Relaxed surfaces of LiSi2N3 (Cmc21)

Miller indices refer to the conventional cell with roughly a = 9.2 Å, b = 5.3 Å, c = 4.8 Å. A slab's termination, or an adsorbate's site, needn't be the most stable one. Unless it was free, the lattice is the bulk crystal's, which may come from another functional.

A (110) slab (6 Li, 18 N and 12 Si atoms), relaxed in r2SCAN+rVV10:
36
Lattice="4.7712 0 0 0 5.2982 0 0 0 26.3245" pbc="T T F"
Li 2.456 3.18 6.962
N 1.81 5.117 7.06
N 4.395 3.247 7.325
Si 0.258 4.754 7.416
N 4.179 0.626 8.31
Si 2.443 0.423 8.522
Si 0.079 2.219 8.576
N 1.803 2.052 8.821
N 2.102 4.729 9.865
N 4.192 2.763 10.118
Si 2.463 3.099 10.075
Li 0.004 4.874 10.228
Li 2.405 0.427 11.609
N 1.805 2.522 11.604
Si 0.081 2.206 11.651
N 4.467 0.597 11.923
N 4.191 3.261 12.889
Si 2.465 3.062 13.138
Si 0.08 4.862 13.186
N 1.805 4.663 13.435
N 2.081 2.028 14.402
N 4.191 0.103 14.721
Si 2.466 0.419 14.674
Li 0.02 2.198 14.716
Li 2.39 3.05 16.097
Si 0.077 4.824 16.249
N 1.806 5.161 16.207
N 4.488 3.195 16.46
N 4.189 0.573 17.504
Si 2.465 0.406 17.748
Si 0.058 2.202 17.802
N 1.794 1.999 18.015
Si 2.644 3.169 18.908
N 2.01 4.676 19
N 4.195 2.806 19.264
Li 0.071 4.744 19.363

A (010) slab (8 Li, 24 N and 16 Si atoms), relaxed in r2SCAN+rVV10:
48
Lattice="4.7712 0 0 0 9.1908 0 0 0 23.132" pbc="T T F"
Li 0.164 0 6.982
N 4.21 1.817 6.996
N 4.21 7.373 6.996
Li 2.496 4.595 7.195
Si 2.682 1.499 7.439
Si 2.682 7.692 7.439
N 2.001 0 7.494
N 4.501 4.595 7.495
Si 0.065 3.05 8.007
Si 0.065 6.141 8.007
N 1.807 2.765 8.188
N 1.807 6.426 8.188
N 4.183 2.791 9.666
N 4.183 6.4 9.666
Si 2.465 3.083 9.818
Si 2.465 6.108 9.818
Li 2.334 0 9.916
N 4.404 0 10.148
N 2.056 4.595 10.394
Si 0.048 1.523 10.69
Li 0.007 4.595 10.688
Si 0.048 7.668 10.69
N 1.782 1.82 10.823
N 1.782 7.37 10.823
N 4.168 1.82 12.309
N 4.168 7.37 12.309
Si 2.434 1.523 12.442
Li 2.392 4.595 12.444
Si 2.434 7.668 12.442
N 4.442 4.595 12.738
N 2.019 0 12.984
Li 4.72 0 13.216
Si 0.08 3.083 13.314
Si 0.08 6.108 13.314
N 1.797 2.791 13.466
N 1.797 6.4 13.466
N 4.193 2.765 14.944
N 4.193 6.426 14.944
Si 2.45 3.05 15.125
Si 2.45 6.141 15.125
N 4.387 0 15.638
N 2.115 4.595 15.637
Si 0.296 1.499 15.693
Si 0.296 7.692 15.693
Li 0.11 4.595 15.937
N 1.824 1.817 16.136
N 1.824 7.373 16.136
Li 2.55 0 16.15
